Relaxed structures from a DFT study of a stack of amorphous HfO2 between W(110) electrodes with 6.2 more O per nm²

They can include metastable forms and reference structures, such as a clean host or a free molecule. Learned potentials proposed many of the starting structures, and made any amorphous part.

A periodic cell (Hf52O118W80), relaxed in r2SCAN:
250
Lattice="10.3903 0 0 -0.9665 10.9352 0 -1.0394 0.0606 28.8357" pbc="T T T"
W 0.132 2.038 0.038
W 7.896 2.574 0.028
W 5.18 3.383 0.002
W 7.701 5.378 0.002
W 7.149 10.828 0.025
W 2.54 4.06 0.06
W -0.095 4.816 0.335
W 0.874 8.536 2.144
W 3.276 10.592 2.134
W 1.588 0.325 2.183
W 9.337 0.999 2.232
W 6.659 1.682 2.226
W 4.011 2.368 2.167
W 6.452 4.406 2.219
W 3.786 5.098 2.22
W 8.827 6.513 2.234
W 6.197 7.15 2.168
W 3.547 7.861 2.168
W 8.605 9.2 2.171
W 5.955 9.882 2.151
W 1.371 3.025 2.25
W 9.083 3.714 2.286
W 1.137 5.823 2.272
W 5.448 0.679 4.417
W 4.983 6.158 4.43
W 7.401 8.2 4.439
W 4.726 8.894 4.405
W 2.07 9.569 4.436
W -0.583 10.243 4.444
W 2.792 1.349 4.451
W 0.139 2.033 4.498
W 7.874 2.719 4.476
W 5.209 3.414 4.452
W 2.559 4.091 4.454
W -0.111 4.769 4.474
W 7.627 5.455 4.466
W 2.329 6.84 4.451
W -0.349 7.514 4.457
W 7.152 10.923 4.453
W 3.544 7.868 6.643
W 0.856 8.567 6.65
W 5.952 9.869 6.642
W 9.347 0.991 6.741
W 6.672 1.697 6.653
W 3.993 2.385 6.668
W 1.349 3.064 6.738
W 6.432 4.412 6.696
W 3.79 5.098 6.683
W 1.074 5.792 6.659
W 6.193 7.156 6.669
W 8.593 9.188 6.712
W 3.276 10.579 6.688
W 1.593 0.315 6.769
W 9.09 3.758 6.772
W 8.843 6.465 6.763
W 2.254 6.862 8.611
W 5.511 0.692 8.718
W 4.994 6.124 8.848
W 7.13 10.911 8.846
W 7.944 2.68 8.896
W 5.317 3.303 8.936
W 2.569 4.157 8.859
W -0.244 7.406 8.903
W 7.367 8.122 8.949
W 4.8 8.761 8.908
W -0.504 10.125 8.913
W 3.037 1.454 9.041
W 0.342 2.073 9.03
W 2.105 9.655 8.985
W 7.551 5.433 9.055
W -0.017 4.685 9.214
O 3.293 5.855 10.127
O 5.383 10.374 10.185
O 7.93 9.65 10.261
O 0.626 0.597 10.41
O 3.598 3.187 10.364
O 8.288 4.057 10.417
O 5.761 4.818 10.415
O 8.29 1.325 10.522
O 7.873 6.87 10.543
O 3.374 8.714 10.512
O 3.122 0.17 10.817
O 0.348 3.243 10.764
O 0.071 6.296 10.77
Hf 1.728 7.595 11.387
Hf 6.803 2.829 11.55
Hf 4.058 4.888 11.837
O -0.026 8.619 11.795
Hf 3.863 10.419 11.828
Hf 6.968 10.582 11.909
Hf 0.502 10.571 12.018
O 6.225 0.979 12.119
Hf 9.033 7.178 12.194
Hf -0.079 2.386 12.527
O 5.415 9.224 12.505
O 9.847 0.176 12.559
O 2.54 6.195 12.577
O 2.315 9.199 12.734
O 1.75 1.522 12.917
O 8.283 2.556 12.894
O 5.496 3.643 12.853
O 7.878 8.816 12.898
O 5.111 6.126 13.179
O 3.009 3.854 13.256
O 0.029 6.477 13.551
O 4.197 0.356 13.728
O 7.791 6.398 13.694
O -0.006 4.001 13.752
Hf 6.146 7.812 13.766
O 0.277 9.883 14.14
O 7.73 0.119 14.235
Hf 1.658 5.194 14.167
Hf 3.208 2.073 14.275
O -0.392 1.442 14.593
Hf 8.714 10.182 14.554
Hf 5.432 4.728 14.707
Hf 2.21 9.748 14.739
Hf 8.061 2.162 14.91
O 7.322 4.068 14.922
Hf 9.132 5.491 14.955
O 4.527 8.671 14.965
O 7.16 8.828 15.306
O 4.679 2.946 15.515
O 1.942 3.22 15.531
O 3.479 5.477 15.489
O 2.328 0.72 15.677
O 5.828 6.583 15.807
O 2.171 7.969 15.799
O 0.645 5.563 15.914
Hf 5.569 10.236 15.859
O -1.068 7.538 15.977
O 6.713 1.335 16.208
Hf 0.574 1.835 16.373
O 9.242 2.998 16.37
O 3.509 10.44 16.408
O 8.827 10.855 16.499
Hf 3.93 7.301 16.602
O 8.232 5.514 16.858
Hf 7.461 7.46 16.934
Hf 2.781 4.265 17.232
Hf 0.65 7.351 17.163
O 0.644 9.485 17.361
Hf 5.454 2.38 17.456
O 6.196 9.22 17.467
Hf 2.968 0.047 17.644
O 4.861 4.405 17.699
O 2.57 6.254 17.709
O 0.844 3.366 17.807
O 3.457 2.085 17.933
Hf 9.227 4.197 18.07
O 7.295 3.218 18.177
O 1.07 0.94 18.304
O -0.021 5.799 18.453
O 8.677 8.184 18.521
Hf -1.124 10.173 18.455
O 5.795 0.593 18.624
O 4.073 8.417 18.566
O 6.513 6.743 18.71
O 8.436 0.058 19.045
O 1.229 7.8 19.163
O 2.479 4.288 19.304
Hf 6.137 4.806 19.332
Hf 5.733 9.745 19.419
O 2.291 10.666 19.564
Hf 7.71 1.879 19.737
Hf 1.421 2.57 19.734
O -0.799 2.661 19.711
O 8.139 5.106 19.742
O 5.609 2.775 19.795
Hf 1.279 5.809 19.996
Hf 2.738 8.551 20.112
Hf 8.09 7.114 20.191
Hf 4.662 1.088 20.411
O -0.63 9.893 20.361
O 6.654 8.548 20.825
O 3.067 2.221 20.942
O 4.19 9.873 20.869
O 6.849 0.601 20.988
O 2.832 6.64 21.027
O -0.397 6.769 21.008
O 0.802 4.096 21.159
O 5.842 5.243 21.208
O 0.812 1.439 21.59
O 7.743 2.928 21.623
O 1.781 9.192 21.852
Hf 0.09 10.257 22.088
Hf -0.634 2.996 22.183
O 7.733 6.888 22.414
O 4.837 1.114 22.479
O 4.104 8.098 22.814
Hf 6.886 1.354 22.947
Hf 2.418 2.288 22.939
Hf 6.96 4.882 22.869
Hf 6.103 8.14 22.912
Hf 3.458 10.041 22.89
O 9.105 4.784 23.032
Hf 3.307 6.175 23.017
Hf -0.578 6.739 23.009
O 2.631 0.234 23.242
O 8.913 1.298 23.21
O -0.925 8.889 23.184
O 5.698 10.142 23.339
O 3.012 4.201 23.437
O 1.394 6.716 23.494
O 5.402 6.143 23.572
O 6.271 3.194 23.693
O 0.593 2.64 23.843
O 3.626 10.162 24.917
O 0.788 0.115 24.97
O 3.002 2.073 24.98
O 6.214 8.179 24.99
O 6.769 1.174 25.115
Hf -0.76 1.416 25.121
O 7.239 5.297 25.137
O -0.864 7.014 25.064
O 3.335 6.367 25.199
O 1.081 8.97 25.176
O 7.819 10.448 25.241
Hf -0.993 9.155 25.296
Hf 1.819 10.969 25.388
O 8.691 3.159 25.474
Hf 2.802 4.032 25.628
O 0.947 4.96 25.558
Hf 5.774 10.136 25.645
O 4.816 4.335 25.73
Hf 1.423 7.016 25.716
Hf 6.51 3.147 25.758
Hf 5.466 6.334 25.809
Hf -1.202 5.081 26.188
O -0.045 1.043 27.341
O 0.067 6.655 27.282
O 4.777 7.657 27.346
O 2.83 0.194 27.386
O 2.479 3.01 27.447
O 7.293 4.122 27.381
O 2.131 8.266 27.445
O -0.629 9.14 27.375
O 4.6 10.432 27.417
O 5.269 2.325 27.461
O 7.018 9.675 27.471
O -0.283 3.807 27.646
W 1.735 1.34 28.731
W -1.238 7.514 28.746
W 6.487 8.029 28.726
W 3.751 8.83 28.713
W 1.096 9.538 28.736
W -1.628 10.352 28.727
W 4.465 0.645 28.755
W 4.134 6.08 28.811
W 1.474 6.756 28.821
